Relaxed crystal structures

Tl5Te2Cl (I4/mcm), relaxed in r2SCAN+rVV10:
{"group": "I4/mcm", "cell": {"a": 8.999, "c": 12.658}, "sites": [["Tl", "4c", 0, 0, 0], ["Tl", "16l", 0.1487, 0.6487, 0.1564], ["Te", "8h", 0.3448, 0.8448, 0], ["Cl", "4a", 0, 0, 0.25]]}

TlAsTe2 (R-3m), relaxed in r2SCAN+rVV10:
{"group": "R-3m", "cell": {"a": 4.238, "c": 23.34}, "sites": [["Tl", "3a", 0, 0, 0], ["As", "3b", 0, 0, 0.5], ["Te", "6c", 0, 0, 0.2344]]}

Tl2PdTe2 (Immm), relaxed in r2SCAN+rVV10:
{"group": "Immm", "cell": {"a": 9.574, "b": 7.919, "c": 3.949}, "sites": [["Pd", "2a", 0, 0, 0], ["Te", "4h", 0, 0.2243, 0.5], ["Tl", "4f", 0.2999, 0, 0.5]]}

Tl2Te (P63/mmc), relaxed in r2SCAN+rVV10:
{"group": "P6_3/mmc", "cell": {"a": 5.671, "c": 7.029}, "sites": [["Tl", "2a", 0, 0, 0], ["Tl", "2d", "1/3", "2/3", 0.75], ["Te", "2c", "1/3", "2/3", 0.25]]}

PdTl6Te2 (Fm-3m), relaxed in r2SCAN+rVV10:
{"group": "Fm-3m", "cell": {"a": 10.238}, "sites": [["Pd", "4a", 0, 0, 0], ["Te", "8c", 0.25, 0.25, 0.25], ["Tl", "24e", 0.2645, 0, 0]]}

HgTl2Te (P4/mmm), relaxed in r2SCAN+rVV10:
{"group": "P4/mmm", "cell": {"a": 5.226, "c": 4.416}, "sites": [["Te", "1a", 0, 0, 0], ["Hg", "1c", 0.5, 0.5, 0], ["Tl", "2e", 0, 0.5, 0.5]]}

Tl2PoTe3 (P-3m1), relaxed in r2SCAN+rVV10:
{"group": "P-3m1", "cell": {"a": 4.542, "c": 11.555}, "sites": [["Po", "1a", 0, 0, 0], ["Te", "2d", "1/3", "2/3", 0.151], ["Tl", "2d", "1/3", "2/3", 0.6556], ["Te", "1b", 0, 0, 0.5]]}

Tl2PoTe3 (R-3m), relaxed in r2SCAN:
{"group": "R-3m", "cell": {"a": 4.485, "c": 37.956}, "sites": [["Po", "3a", 0, 0, 0], ["Te", "6c", 0, 0, 0.3802], ["Tl", "6c", 0, 0, 0.2162], ["Te", "3b", 0, 0, 0.5]]}

TlTe2 (R-3m), relaxed in r2SCAN:
{"group": "R-3m", "cell": {"a": 4.446, "c": 38.013}, "sites": [["Te", "3a", 0, 0, 0], ["Te", "6c", 0, 0, 0.2881], ["Tl", "6c", 0, 0, 0.1172], ["Te", "3b", 0, 0, 0.5]]}

Tl2PoTe3 (C2/m), relaxed in r2SCAN:
{"group": "C2/m", "cell": {"a": 8.058, "b": 13.747, "c": 8.276, "beta": 108.68}, "sites": [["Po", "4g", 0, 0.1658, 0], ["Tl", "2b", 0, 0.5, 0], ["Tl", "2c", 0, 0, 0.5], ["Tl", "4h", 0, 0.3438, 0.5], ["Te", "4i", 0.2179, 0, 0.2208], ["Te", "8j", 0.26, 0.3206, 0.2334]]}

TlBiTe2 (R-3m), relaxed in r2SCAN:
{"group": "R-3m", "cell": {"a": 4.547, "c": 48.055}, "sites": [["Te", "3a", 0, 0, 0], ["Bi", "6c", 0, 0, 0.3745], ["Te", "6c", 0, 0, 0.258], ["Tl", "6c", 0, 0, 0.1288], ["Te", "3b", 0, 0, 0.5]]}

Tl2Bi2Te (R-3m), relaxed in r2SCAN:
{"group": "R-3m", "cell": {"a": 4.602, "c": 30.088}, "sites": [["Te", "3a", 0, 0, 0], ["Tl", "6c", 0, 0, 0.3924], ["Bi", "6c", 0, 0, 0.1928]]}

Tl2Sb2Te (R-3m), relaxed in r2SCAN+rVV10:
{"group": "R-3m", "cell": {"a": 4.475, "c": 28.353}, "sites": [["Te", "3a", 0, 0, 0], ["Tl", "6c", 0, 0, 0.397], ["Sb", "6c", 0, 0, 0.1919]]}

Tl2Sb4Te (R-3m), relaxed in r2SCAN+rVV10:
{"group": "R-3m", "cell": {"a": 4.423, "c": 39.863}, "sites": [["Te", "3a", 0, 0, 0], ["Tl", "6c", 0, 0, 0.2871], ["Sb", "6c", 0, 0, 0.4361], ["Sb", "6c", 0, 0, 0.1393]]}

TlSbTe2 (R-3m), relaxed in r2SCAN+rVV10:
{"group": "R-3m", "cell": {"a": 4.435, "c": 46.641}, "sites": [["Te", "3a", 0, 0, 0], ["Sb", "6c", 0, 0, 0.3737], ["Te", "6c", 0, 0, 0.2578], ["Tl", "6c", 0, 0, 0.127], ["Te", "3b", 0, 0, 0.5]]}
